Relaxed structures: amorphous C78H22 at 2.063 g/cm³

A learned potential made each cell by melting and quenching, and DFT then relaxed it at 0 K.

A cell of the glass, at a fixed density (C92H26), relaxed in r2SCAN+rVV10:
118
Lattice="9.6924 0 0 0 9.6924 0 0 0 9.6924" pbc="T T T"
C 8.799 5.268 0.067
H 6.744 3.079 0.197
C 1.696 5.52 0.203
C 4.183 5.575 0.231
C 5.014 8.488 0.366
C 6.376 9.132 0.357
H 6.19 0.476 0.69
C 2.5 0.683 0.691
H 0.956 2.826 0.799
H 0.587 7.328 0.829
C 7.787 6.25 0.925
C 0.193 9.45 0.934
C 4.673 1.799 0.958
C 8.995 4.109 1.032
C 6.341 5.841 1.032
H 4.463 3.724 1.208
C 8.174 7.505 1.234
C 6.769 3.006 1.279
C 1.743 4.691 1.309
C 9.568 7.968 1.319
H 4.701 8.12 1.335
C 1.588 9.586 1.334
C 3.654 0.998 1.443
C 4.232 4.737 1.449
C 0.659 3.633 1.501
C 7.186 8.578 1.601
H 3.025 7.053 1.677
C 5.717 2.31 1.846
C 7.995 3.494 1.803
C 9.119 0.503 2.002
C 2.948 4.921 2.189
C 5.398 5.428 2.239
C 7.858 0.004 2.345
H 6.428 8.153 2.266
H 1.829 9.215 2.325
H 0.136 7.922 2.384
H 3.658 0.637 2.464
C 3.148 6.433 2.572
H 0.681 5.457 2.832
C 0.319 2.955 2.874
H 5.911 4.749 2.922
C 9.635 1.418 3.08
H 2.906 4.334 3.113
C 4.587 6.452 3.052
H 5.359 0.017 3.223
C 8.524 3.245 3.184
C 5.412 2.169 3.322
C 7.311 0.775 3.351
H 4.343 2.304 3.512
C 2.13 6.853 3.533
C 0.934 6.178 3.591
H 0.642 0.893 3.738
H 1.009 3.243 3.672
C 5.889 0.761 3.834
C 8.301 1.781 3.792
H 5.927 2.929 3.906
H 7.442 5.009 4.02
C 4.903 7.157 4.186
H 2.301 0.514 4.374
C 8.113 4.232 4.388
C 2.525 7.8 4.486
C 3.902 8.182 4.536
C 0.202 6.167 4.771
H 7.465 7.771 4.943
C 3.022 0.743 5.151
C 7.953 2.033 5.214
C 9.26 4.909 5.156
C 5.553 0.338 5.271
C 5.805 6.537 5.3
C 7.498 3.283 5.395
C 4.151 9.421 5.386
H 2.917 6.152 5.474
C 7.08 7.026 5.642
C 3.538 5.313 5.672
C 1.683 7.95 5.651
C 4.99 5.389 5.824
C 0.486 7.149 5.752
C 3.004 4.089 6.016
C 2.704 1.573 6.148
C 7.744 1.011 6.236
C 1.571 3.606 6.218
C 6.433 0.371 6.345
C 0.202 4.245 6.28
C 1.404 2.226 6.395
C 5.378 4.183 6.493
C 4.168 3.347 6.573
C 6.824 3.786 6.626
C 3.764 8.839 6.724
C 7.957 6.78 6.817
C 2.389 8.295 6.835
C 9.372 7.007 6.956
C 3.658 2.121 7.109
C 8.73 0.88 7.191
C 0.448 1.372 7.22
C 9.175 3.808 7.389
C 7.76 3.994 7.614
C 6.061 9.454 7.628
H 5.273 6.807 7.651
C 4.694 8.891 7.749
C 7.285 6.25 7.98
C 1.942 7.582 7.988
C 0.623 6.833 8.11
H 0.042 3.42 8.234
C 5.987 6.359 8.313
C 8.398 0.194 8.464
C 0.976 0.911 8.457
C 3.48 1.787 8.486
C 7.949 5.074 8.543
C 7.009 9.416 8.679
H 5.349 2.704 8.79
C 2.996 7.433 8.916
C 2.297 1.148 9.037
C 4.216 8.298 8.964
C 9.596 0.227 9.218
C 0.477 5.906 9.2
C 4.572 2.132 9.287
C 5.538 5.896 9.593
C 2.994 6.174 9.554

A cell of the glass, at a fixed density (C92H26), relaxed in r2SCAN+rVV10:
118
Lattice="9.6924 0 0 0 9.6924 0 0 0 9.6924" pbc="T T T"
C 3.992 3.007 0.006
C 4.946 1.999 0.192
C 7.184 4.843 0.228
H 6.278 4.256 0.283
C 3.069 5.91 0.538
C 7.79 9.17 0.524
C 7.59 1.052 0.678
C 8.849 6.409 0.724
C 2.671 8.351 0.701
C 8.95 0.387 0.836
C 7.477 5.997 1.041
H 5.497 6.935 0.983
C 2.32 7.024 1.038
C 3.289 3.499 1.149
C 2.625 4.741 1.137
H 2.178 9.189 1.178
C 6.485 7.079 1.392
C 5.235 1.58 1.474
C 6.897 8.503 1.507
H 0.589 2.451 1.574
C 9.604 7.038 1.689
H 0.603 4.496 1.83
C 1.28 6.549 1.778
C 6.612 1.129 1.911
C 0.094 0.425 2.06
C 1.508 5.068 2.067
C 0.713 1.69 2.341
C 3.245 2.683 2.26
C 6.274 9.402 2.31
C 4.122 1.543 2.376
H 6.073 5.244 2.435
C 6.83 6.01 2.42
H 7.139 3.127 2.702
H 3.787 7.753 2.652
H 4.687 4.354 2.839
C 9.174 7.79 2.836
C 7.096 2.081 3.007
C 0.166 9.074 3
H 5.259 7.024 3.236
C 4.05 0.49 3.303
C 1.482 1.951 3.446
C 4.565 7.817 3.407
C 5.214 9.193 3.35
C 2.498 3.091 3.513
H 9.18 3.416 3.462
C 1.932 4.603 3.549
C 7.342 6.335 3.731
C 4.404 4.54 3.873
C 8.35 7.308 3.883
C 3.122 5.386 4.009
H 4.462 2.376 4.236
C 3.029 0.2 4.252
C 7.377 1.704 4.273
H 5.693 9.345 4.334
C 0.609 9.46 4.284
C 1.653 0.862 4.417
C 9.357 3.952 4.38
H 7.271 0.642 4.477
C 3.802 3.211 4.5
C 0.788 4.727 4.528
C 5.468 4.977 4.832
C 6.548 5.9 4.839
C 2.955 6.503 4.776
C 3.956 7.635 4.77
C 8.479 8.001 5.119
C 3.173 8.832 5.117
C 9.452 9.018 5.31
H 1.623 1.272 5.42
C 7.737 2.477 5.47
C 8.546 3.643 5.492
H 4.736 7.479 5.509
C 0.878 5.573 5.677
C 1.84 6.609 5.683
C 4.055 3.439 5.97
C 6.654 6.697 6.039
C 4.973 4.498 6.068
C 7.459 7.84 6.069
C 9.156 0.28 6.298
H 0.1 1.15 6.378
H 1.601 2.622 6.409
C 2.561 8.81 6.457
C 7.851 0.421 6.71
C 7.541 1.853 6.724
C 8.82 4.265 6.745
C 1.8 7.583 6.734
C 0.033 5.367 6.796
C 7.008 8.994 6.797
C 2.943 0.22 7.108
C 5.724 6.579 7.092
C 3.588 2.753 7.24
C 5.069 5.337 7.206
C 2.028 2.984 7.348
H 1.879 4.06 7.324
C 3.856 1.174 7.358
C 5.768 9.041 7.45
C 5.188 0.72 7.792
C 5.278 7.734 7.833
C 8.232 3.777 7.938
C 1.029 7.319 7.872
C 7.713 2.472 7.974
C 0.231 6.157 7.995
H 0.432 1.851 8.246
C 4.284 5.013 8.311
C 3.968 3.621 8.435
C 1.331 2.378 8.561
H 1.014 8.05 8.672
C 5.783 1.453 8.816
C 4.326 7.449 8.845
C 8.204 4.703 9.019
H 1.957 1.663 9.098
C 7.161 1.686 9.098
C 9.158 5.785 9.149
C 3.969 6.102 9.168
H 7.809 8.748 9.216
H 1.027 3.159 9.261
H 4.096 9.519 9.396
H 9.525 0.539 9.612
C 3.722 8.527 9.563

A cell of the glass, at a fixed density (C93H26), relaxed in r2SCAN+rVV10:
119
Lattice="9.7266 0 0 0 9.7266 0 0 0 9.7266" pbc="T T T"
H 8.422 9.721 0.025
H 2.889 2.87 0.146
H 8.525 3.78 0.098
C 1.204 0.391 0.248
C 5.442 1.327 0.153
H 7.226 6.542 0.207
H 9.154 7.704 0.167
C 5.78 0.007 0.318
C 5.31 7.443 0.41
C 0.966 1.871 0.467
C 9.666 6.825 0.547
H 8.881 6.161 0.901
C 2.979 7.466 0.946
C 2.238 2.583 0.973
C 6.194 3.465 1.009
C 6.589 6.989 0.969
C 8.125 9.531 1.047
H 0.211 2.028 1.237
C 6.019 2.142 1.202
C 4.272 7.168 1.317
C 6.699 9.643 1.423
H 1.935 3.527 1.451
C 1.569 9.459 1.517
H 7.824 4.707 1.605
C 7.407 8.303 1.586
C 1.957 7.964 1.841
H 4.245 3.879 1.881
C 0.657 7.179 1.868
C 2.938 1.749 1.995
C 6.843 4.463 2.028
C 6.203 5.929 2.119
C 2.601 0.487 2.207
C 8.823 0.56 2.174
C 6.56 1.227 2.265
H 0.848 6.235 2.398
C 4.775 6.495 2.578
C 8.009 1.545 2.656
C 0.321 9.628 2.672
C 8.117 7.985 2.784
C 4.166 3.688 2.949
C 9.582 8.105 2.853
C 3.559 2.333 3.233
C 2.469 8.139 3.26
H 5.157 3.732 3.372
C 7.215 3.828 3.434
C 6.187 6.646 3.427
C 5.715 0.902 3.466
C 3.616 6.029 3.475
C 8.05 2.677 3.594
C 3.314 4.71 3.59
C 2.532 9.608 3.591
C 1.166 0.519 3.79
C 7.34 7.559 3.8
H 0.187 7.783 3.833
H 6.127 0.02 3.945
C 4.468 1.244 3.851
C 2.359 2.673 4.143
C 2.927 7.197 4.1
C 1.229 1.815 4.347
C 2.273 4.046 4.315
C 3.667 0.197 4.516
C 6.797 4.462 4.617
C 6.108 5.761 4.641
H 0.871 5.688 4.824
C 8.565 2.464 4.924
H 5.071 5.553 4.889
C 7.726 7.484 5.14
C 1.477 4.875 5.219
C 0.203 2.287 5.266
H 9.528 8.683 5.404
C 3.948 8.948 5.435
C 2.942 7.809 5.564
H 1.944 8.248 5.68
H 6.08 9.241 5.682
C 6.72 6.649 5.802
C 8.908 7.883 5.798
C 6.873 3.84 5.91
C 5.235 8.604 5.914
C 7.716 2.753 6.02
C 5.495 7.323 6.319
C 1.977 4.921 6.471
C 0.634 2.275 6.648
C 7.268 5.841 6.85
H 7.349 0.893 6.94
C 4.534 6.393 6.855
C 3.189 7.037 6.904
C 9.297 7.181 6.931
C 2.711 3.76 7.035
C 7.93 1.806 7.149
C 6.402 4.69 7.15
C 1.86 2.651 7.239
C 4.887 5.103 7.193
H 3.303 0.889 7.318
C 9.385 1.426 7.337
C 2.022 6.126 7.343
C 8.482 6.099 7.376
C 4.031 3.973 7.61
C 0.803 7.104 7.756
C 9.653 0.262 7.951
H 8.781 9.327 8.043
C 3.967 0.683 8.143
H 2.111 2.043 8.098
H 7.543 2.183 8.099
C 3.128 8.029 8.089
C 9.059 5.326 8.447
C 1.624 8.199 8.445
C 6.846 4.26 8.521
C 4.117 9.069 8.498
C 4.701 3.161 8.569
C 4.633 1.746 8.813
C 1.027 9.495 8.78
C 2.05 5.894 8.877
C 8.228 4.4 8.985
C 0.515 6.13 8.989
H 0.589 2.354 9.296
C 5.863 3.78 9.321
H 2.573 5.062 9.343
C 2.561 7.295 9.279
C 5.148 8.682 9.399

A cell of the glass, at a fixed density (C92H26), relaxed in r2SCAN+rVV10:
118
Lattice="9.6924 0 0 0 9.6924 0 0 0 9.6924" pbc="T T T"
C 9.512 6.29 0.041
H 4.575 5.979 0.128
C 1.559 0.134 0.247
C 7.32 1.575 0.226
H 0.673 9.189 0.17
H 5.088 7.831 0.4
C 4.969 2.926 0.672
C 3.616 3.167 0.689
C 2.789 9.074 0.731
H 2.618 7.993 0.756
H 1.286 0.958 0.924
C 1.109 4.463 1.018
C 9.579 5.22 0.984
C 7.584 7.726 0.977
C 7.277 9.072 0.956
C 5.395 1.968 1.568
C 6.807 1.602 1.66
C 8.414 4.779 1.686
H 3.06 9.362 1.733
C 2.861 2.902 1.826
H 9.249 2.854 1.761
C 7.222 5.468 1.946
C 6.906 6.874 1.898
C 1.601 3.6 2.048
C 6.707 0.124 2.109
H 1.505 7.254 2.161
C 4.56 1.191 2.379
C 8.599 3.46 2.393
C 5.269 9.629 2.623
C 3.314 1.883 2.674
C 5.743 7.144 2.731
C 7.431 2.567 2.826
C 6.282 4.842 2.822
H 0.148 1.578 2.89
H 7.362 9.537 2.922
H 9.676 7.157 3.031
C 4.9 8.318 3.034
C 1.042 7.382 3.146
C 5.338 5.857 3.249
C 1.075 3.627 3.382
C 6.466 3.595 3.366
C 9.228 1.054 3.602
C 9.394 3.933 3.611
C 3.617 8.021 3.654
C 1.292 8.802 3.654
C 4.101 5.633 3.824
C 7.947 1.552 3.9
C 2.626 1.796 3.9
C 3.202 6.704 3.932
C 2.626 9.08 3.948
C 0.005 9.484 3.991
H 3.776 4.621 4.053
C 1.743 6.517 4.138
C 1.801 2.867 4.38
H 8.892 7.646 4.639
C 8.706 8.693 4.567
C 2.911 0.671 4.65
C 6.41 3.527 4.798
C 8.757 4.556 4.786
C 7.128 0.846 4.878
H 6.928 6.383 5.028
C 1.148 5.837 5.133
C 7.513 9.183 5.105
C 7.51 4.022 5.431
C 9.383 5.66 5.398
C 5.518 2.6 5.481
C 5.926 1.316 5.574
C 1.385 2.771 5.692
H 1.797 5.261 5.795
C 6.747 8.285 5.95
C 2.925 0.903 6.05
H 4.652 2.959 6.034
C 7.14 6.814 6.017
H 0.622 3.426 6.074
H 1.802 8.393 6.134
H 8.917 1.897 6.324
C 8.64 6.58 6.286
H 3.964 7.362 6.398
C 1.861 1.75 6.505
C 5.366 0.506 6.749
C 7.269 3.879 6.897
C 1.968 7.663 6.915
C 5.864 8.81 6.854
C 3.865 0.542 7.017
C 6.317 6.118 7.03
C 3.177 7.109 7.09
H 3.325 5.071 7.276
C 9.176 7.361 7.284
C 8.807 2.188 7.362
C 6.356 4.771 7.405
H 8.153 0.172 7.472
H 5.768 1.023 7.642
C 0.846 7.292 7.699
C 1.317 1.464 7.777
C 7.624 2.86 7.756
C 3.32 5.925 7.979
C 5.612 6.748 8.006
C 5.491 8.115 8.05
C 0.111 2.054 8.222
C 3.334 0.358 8.308
H 3.434 3.67 8.32
C 8.457 8.006 8.411
C 8.067 9.314 8.391
C 5.563 4.527 8.539
C 1.995 0.636 8.608
C 4.747 5.781 8.76
C 2.138 5.787 8.909
C 0.965 6.573 8.876
C 6.999 2.642 9.013
H 2.189 2.693 9.037
C 2.851 3.535 9.22
H 9.678 2.321 9.268
C 5.829 3.416 9.321
C 4.928 8.525 9.279
C 3.853 9.33 9.396
C 7.638 0.241 9.596
C 2.012 4.648 9.615
C 8.463 7.243 9.625
